Relaxed structures from a DFT study of BH3 adsorbed on Ir(111) precovered with 7.8 F per nm²

They can include metastable forms and reference structures, such as a clean host or a free molecule. Learned potentials proposed many of the starting structures, and made any amorphous part.

A slab (BF8H3Ir96), relaxed in rev-vdW-DF2 with the first 64 atoms held:
108
Lattice="10.9144 0 0 -5.4572 9.4522 0 0 0 27.5" pbc="T T F"
Ir 1.364 0.788 6
Ir 4.093 0.788 6
Ir 6.822 0.788 6
Ir 9.55 0.788 6
Ir 0 3.151 6
Ir 2.729 3.151 6
Ir 5.457 3.151 6
Ir 8.186 3.151 6
Ir -1.364 5.514 6
Ir 1.364 5.514 6
Ir 4.093 5.514 6
Ir 6.822 5.514 6
Ir -2.729 7.877 6
Ir 0 7.877 6
Ir 2.729 7.877 6
Ir 5.457 7.877 6
Ir 0 0 8.228
Ir 2.729 0 8.228
Ir 5.457 0 8.228
Ir 8.186 0 8.228
Ir -1.364 2.363 8.228
Ir 1.364 2.363 8.228
Ir 4.093 2.363 8.228
Ir 6.822 2.363 8.228
Ir -2.729 4.726 8.228
Ir 0 4.726 8.228
Ir 2.729 4.726 8.228
Ir 5.457 4.726 8.228
Ir -4.093 7.089 8.228
Ir -1.364 7.089 8.228
Ir 1.364 7.089 8.228
Ir 4.093 7.089 8.228
Ir 0 1.575 10.456
Ir 2.729 1.575 10.456
Ir 5.457 1.575 10.456
Ir 8.186 1.575 10.456
Ir -1.364 3.938 10.456
Ir 1.364 3.938 10.456
Ir 4.093 3.938 10.456
Ir 6.822 3.938 10.456
Ir -2.729 6.301 10.456
Ir 0 6.301 10.456
Ir 2.729 6.301 10.456
Ir 5.457 6.301 10.456
Ir -4.093 8.665 10.456
Ir -1.364 8.665 10.456
Ir 1.364 8.665 10.456
Ir 4.093 8.665 10.456
Ir 1.364 0.788 12.684
Ir 4.093 0.788 12.684
Ir 6.822 0.788 12.684
Ir 9.55 0.788 12.684
Ir 0 3.151 12.684
Ir 2.729 3.151 12.684
Ir 5.457 3.151 12.684
Ir 8.186 3.151 12.684
Ir -1.364 5.514 12.684
Ir 1.364 5.514 12.684
Ir 4.093 5.514 12.684
Ir 6.822 5.514 12.684
Ir -2.729 7.877 12.684
Ir 0 7.877 12.684
Ir 2.729 7.877 12.684
Ir 5.457 7.877 12.684
Ir 5.438 0.011 14.935
Ir 8.19 0.013 14.891
Ir 1.388 2.349 14.897
Ir 6.824 2.353 14.946
Ir 9.544 2.365 14.905
Ir -0.005 4.73 14.905
Ir 2.749 4.709 14.905
Ir 5.458 4.723 14.939
Ir 8.181 4.729 14.855
Ir -4.09 7.09 14.939
Ir -1.354 7.092 14.946
Ir 1.355 7.079 14.891
Ir 4.113 7.078 14.889
Ir -5.432 9.443 14.905
Ir 4.108 2.361 14.964
Ir -2.719 9.44 14.964
Ir -0.006 1.583 17.044
Ir 1.355 3.94 17.044
Ir 2.724 6.321 17.043
Ir 1.412 8.637 17.044
Ir 4.073 8.659 17.043
Ir 8.219 1.537 17.117
Ir 2.702 1.591 17.108
Ir 5.485 1.563 17.112
Ir -1.312 3.908 17.124
Ir 6.808 3.926 17.117
Ir 4.076 3.961 17.113
Ir -2.724 6.32 17.117
Ir 0.05 6.292 17.117
Ir 5.431 6.317 17.108
Ir -1.34 8.647 17.112
Ir -4.121 8.668 17.113
B -2.715 4.719 18.509
H -1.607 4.078 18.913
H 7.091 4.076 18.91
H -2.712 6 18.909
F 2.629 1.633 19.02
F 5.506 1.56 19.023
F 4.024 3.992 19.032
F 5.419 6.323 19.039
F -1.327 8.63 19.023
F -4.175 8.697 19.032
F 8.299 1.532 19.06
F 0.094 6.224 19.06

A slab (BF8H3Ir96), relaxed in rev-vdW-DF2 with the first 64 atoms held:
108
Lattice="10.9144 0 0 -5.4572 9.4522 0 0 0 27.5" pbc="T T F"
Ir 1.364 0.788 6
Ir 4.093 0.788 6
Ir 6.822 0.788 6
Ir 9.55 0.788 6
Ir 0 3.151 6
Ir 2.729 3.151 6
Ir 5.457 3.151 6
Ir 8.186 3.151 6
Ir -1.364 5.514 6
Ir 1.364 5.514 6
Ir 4.093 5.514 6
Ir 6.822 5.514 6
Ir -2.729 7.877 6
Ir 0 7.877 6
Ir 2.729 7.877 6
Ir 5.457 7.877 6
Ir 0 0 8.228
Ir 2.729 0 8.228
Ir 5.457 0 8.228
Ir 8.186 0 8.228
Ir -1.364 2.363 8.228
Ir 1.364 2.363 8.228
Ir 4.093 2.363 8.228
Ir 6.822 2.363 8.228
Ir -2.729 4.726 8.228
Ir 0 4.726 8.228
Ir 2.729 4.726 8.228
Ir 5.457 4.726 8.228
Ir -4.093 7.089 8.228
Ir -1.364 7.089 8.228
Ir 1.364 7.089 8.228
Ir 4.093 7.089 8.228
Ir 0 1.575 10.456
Ir 2.729 1.575 10.456
Ir 5.457 1.575 10.456
Ir 8.186 1.575 10.456
Ir -1.364 3.938 10.456
Ir 1.364 3.938 10.456
Ir 4.093 3.938 10.456
Ir 6.822 3.938 10.456
Ir -2.729 6.301 10.456
Ir 0 6.301 10.456
Ir 2.729 6.301 10.456
Ir 5.457 6.301 10.456
Ir -4.093 8.665 10.456
Ir -1.364 8.665 10.456
Ir 1.364 8.665 10.456
Ir 4.093 8.665 10.456
Ir 1.364 0.788 12.684
Ir 4.093 0.788 12.684
Ir 6.822 0.788 12.684
Ir 9.55 0.788 12.684
Ir 0 3.151 12.684
Ir 2.729 3.151 12.684
Ir 5.457 3.151 12.684
Ir 8.186 3.151 12.684
Ir -1.364 5.514 12.684
Ir 1.364 5.514 12.684
Ir 4.093 5.514 12.684
Ir 6.822 5.514 12.684
Ir -2.729 7.877 12.684
Ir 0 7.877 12.684
Ir 2.729 7.877 12.684
Ir 5.457 7.877 12.684
Ir 8.172 0.006 14.921
Ir 1.391 2.348 14.894
Ir 9.541 2.358 14.905
Ir -2.729 4.726 14.853
Ir 0 4.737 14.905
Ir 2.747 4.71 14.9
Ir 5.463 4.705 14.904
Ir -4.072 7.094 14.904
Ir 1.352 7.098 14.921
Ir 4.1 7.085 14.861
Ir -5.434 9.445 14.9
Ir 5.455 0.001 14.976
Ir 6.824 2.349 14.95
Ir 4.109 2.353 14.966
Ir -1.351 7.094 14.95
Ir -2.711 9.443 14.966
Ir 0 1.578 17.04
Ir 1.362 3.937 17.04
Ir 2.766 6.299 17.041
Ir 5.43 6.317 17.038
Ir 4.114 8.633 17.041
Ir 2.701 1.591 17.111
Ir 5.473 1.585 17.121
Ir 8.231 1.554 17.108
Ir -1.31 3.907 17.121
Ir 6.796 3.948 17.122
Ir 4.089 3.975 17.121
Ir -2.749 6.318 17.122
Ir 0.041 6.273 17.108
Ir -4.127 8.649 17.121
Ir -1.365 8.646 17.121
Ir 1.413 8.636 17.109
B -2.711 4.715 18.515
H -1.602 4.075 18.91
H 7.103 4.064 18.915
H -2.696 5.996 18.914
F 2.623 1.636 19.024
F 5.491 1.597 19.024
F 8.317 1.573 19.04
F 0.068 6.189 19.04
F -1.366 8.624 19.024
F 1.477 8.6 19.022
F 4.094 4.069 19.053
F -4.206 8.598 19.053

A slab (BF8H3Ir96), relaxed in rev-vdW-DF2 with the first 64 atoms held:
108
Lattice="10.9144 0 0 -5.4572 9.4522 0 0 0 27.5" pbc="T T F"
Ir 1.364 0.788 6
Ir 4.093 0.788 6
Ir 6.822 0.788 6
Ir 9.55 0.788 6
Ir 0 3.151 6
Ir 2.729 3.151 6
Ir 5.457 3.151 6
Ir 8.186 3.151 6
Ir -1.364 5.514 6
Ir 1.364 5.514 6
Ir 4.093 5.514 6
Ir 6.822 5.514 6
Ir -2.729 7.877 6
Ir 0 7.877 6
Ir 2.729 7.877 6
Ir 5.457 7.877 6
Ir 0 0 8.228
Ir 2.729 0 8.228
Ir 5.457 0 8.228
Ir 8.186 0 8.228
Ir -1.364 2.363 8.228
Ir 1.364 2.363 8.228
Ir 4.093 2.363 8.228
Ir 6.822 2.363 8.228
Ir -2.729 4.726 8.228
Ir 0 4.726 8.228
Ir 2.729 4.726 8.228
Ir 5.457 4.726 8.228
Ir -4.093 7.089 8.228
Ir -1.364 7.089 8.228
Ir 1.364 7.089 8.228
Ir 4.093 7.089 8.228
Ir 0 1.575 10.456
Ir 2.729 1.575 10.456
Ir 5.457 1.575 10.456
Ir 8.186 1.575 10.456
Ir -1.364 3.938 10.456
Ir 1.364 3.938 10.456
Ir 4.093 3.938 10.456
Ir 6.822 3.938 10.456
Ir -2.729 6.301 10.456
Ir 0 6.301 10.456
Ir 2.729 6.301 10.456
Ir 5.457 6.301 10.456
Ir -4.093 8.665 10.456
Ir -1.364 8.665 10.456
Ir 1.364 8.665 10.456
Ir 4.093 8.665 10.456
Ir 1.364 0.788 12.684
Ir 4.093 0.788 12.684
Ir 6.822 0.788 12.684
Ir 9.55 0.788 12.684
Ir 0 3.151 12.684
Ir 2.729 3.151 12.684
Ir 5.457 3.151 12.684
Ir 8.186 3.151 12.684
Ir -1.364 5.514 12.684
Ir 1.364 5.514 12.684
Ir 4.093 5.514 12.684
Ir 6.822 5.514 12.684
Ir -2.729 7.877 12.684
Ir 0 7.877 12.684
Ir 2.729 7.877 12.684
Ir 5.457 7.877 12.684
Ir 4.093 7.089 14.85
Ir 8.172 0.004 14.941
Ir 1.361 2.365 14.864
Ir 4.119 2.355 14.898
Ir 9.53 2.373 14.928
Ir -0.019 4.739 14.928
Ir 2.737 4.743 14.883
Ir 5.48 4.724 14.918
Ir -4.08 7.07 14.918
Ir 1.354 7.099 14.94
Ir -2.708 9.433 14.898
Ir 5.447 9.437 14.883
Ir 6.825 2.361 14.97
Ir -2.726 4.724 14.968
Ir -1.361 7.086 14.97
Ir 0.003 9.45 14.96
Ir 0.055 1.56 17.047
Ir 2.692 1.596 17.048
Ir 1.405 3.899 17.047
Ir 4.055 3.925 17.045
Ir -4.101 8.704 17.045
Ir 5.421 1.593 17.109
Ir 8.222 1.563 17.108
Ir -1.324 3.915 17.105
Ir 6.797 3.946 17.119
Ir -2.748 6.319 17.119
Ir 0.029 6.276 17.108
Ir 2.725 6.254 17.126
Ir 5.479 6.289 17.132
Ir -1.398 8.687 17.109
Ir 1.368 8.662 17.105
Ir 4.132 8.691 17.127
B 4.097 7.086 18.533
H 2.975 6.469 18.923
H 5.199 6.45 18.937
H 4.071 8.369 18.921
F 8.258 1.54 19.021
F 5.354 1.635 19.02
F -1.27 3.884 19.017
F 6.74 3.969 19.031
F 0.068 6.256 19.021
F -2.796 6.356 19.031
F 1.397 8.646 19.019
F -1.468 8.724 19.02

A slab (BF8H3Ir96), relaxed in rev-vdW-DF2 with the first 64 atoms held:
108
Lattice="10.9144 0 0 -5.4572 9.4522 0 0 0 27.5" pbc="T T F"
Ir 1.364 0.788 6
Ir 4.093 0.788 6
Ir 6.822 0.788 6
Ir 9.55 0.788 6
Ir 0 3.151 6
Ir 2.729 3.151 6
Ir 5.457 3.151 6
Ir 8.186 3.151 6
Ir -1.364 5.514 6
Ir 1.364 5.514 6
Ir 4.093 5.514 6
Ir 6.822 5.514 6
Ir -2.729 7.877 6
Ir 0 7.877 6
Ir 2.729 7.877 6
Ir 5.457 7.877 6
Ir 0 0 8.228
Ir 2.729 0 8.228
Ir 5.457 0 8.228
Ir 8.186 0 8.228
Ir -1.364 2.363 8.228
Ir 1.364 2.363 8.228
Ir 4.093 2.363 8.228
Ir 6.822 2.363 8.228
Ir -2.729 4.726 8.228
Ir 0 4.726 8.228
Ir 2.729 4.726 8.228
Ir 5.457 4.726 8.228
Ir -4.093 7.089 8.228
Ir -1.364 7.089 8.228
Ir 1.364 7.089 8.228
Ir 4.093 7.089 8.228
Ir 0 1.575 10.456
Ir 2.729 1.575 10.456
Ir 5.457 1.575 10.456
Ir 8.186 1.575 10.456
Ir -1.364 3.938 10.456
Ir 1.364 3.938 10.456
Ir 4.093 3.938 10.456
Ir 6.822 3.938 10.456
Ir -2.729 6.301 10.456
Ir 0 6.301 10.456
Ir 2.729 6.301 10.456
Ir 5.457 6.301 10.456
Ir -4.093 8.665 10.456
Ir -1.364 8.665 10.456
Ir 1.364 8.665 10.456
Ir 4.093 8.665 10.456
Ir 1.364 0.788 12.684
Ir 4.093 0.788 12.684
Ir 6.822 0.788 12.684
Ir 9.55 0.788 12.684
Ir 0 3.151 12.684
Ir 2.729 3.151 12.684
Ir 5.457 3.151 12.684
Ir 8.186 3.151 12.684
Ir -1.364 5.514 12.684
Ir 1.364 5.514 12.684
Ir 4.093 5.514 12.684
Ir 6.822 5.514 12.684
Ir -2.729 7.877 12.684
Ir 0 7.877 12.684
Ir 2.729 7.877 12.684
Ir 5.457 7.877 12.684
Ir 2.718 0.002 14.928
Ir 5.455 0.021 14.896
Ir 8.212 0.005 14.924
Ir 1.379 2.351 14.895
Ir 6.826 2.353 14.944
Ir 9.544 2.362 14.911
Ir -0.002 4.728 14.907
Ir 2.749 4.711 14.901
Ir 5.454 4.727 14.939
Ir 8.18 4.722 14.855
Ir -4.091 7.087 14.94
Ir -1.36 7.074 14.913
Ir 1.356 7.08 14.891
Ir 4.111 7.097 14.924
Ir 5.463 9.432 14.941
Ir 4.106 2.362 14.956
Ir 0.012 1.603 17.048
Ir 1.356 3.945 17.05
Ir 2.703 6.302 17.04
Ir -1.331 8.643 17.043
Ir 1.355 8.635 17.04
Ir 5.471 1.545 17.111
Ir 2.716 1.575 17.104
Ir 8.206 1.559 17.114
Ir -1.307 3.914 17.129
Ir 6.809 3.925 17.112
Ir 4.075 3.955 17.11
Ir -2.707 6.33 17.122
Ir 0.034 6.31 17.129
Ir 5.445 6.299 17.106
Ir -4.067 8.667 17.113
Ir 4.078 8.657 17.11
B -2.717 4.72 18.512
H -1.609 4.083 18.918
H 7.089 4.08 18.909
H -2.718 6.002 18.91
F 5.474 1.477 19.031
F 2.648 1.611 19.023
F 8.254 1.598 19.044
F 4.024 3.987 19.029
F 5.467 6.28 19.026
F 4.043 8.634 19.027
F -4.035 8.654 19.032
F 0.035 6.298 19.084
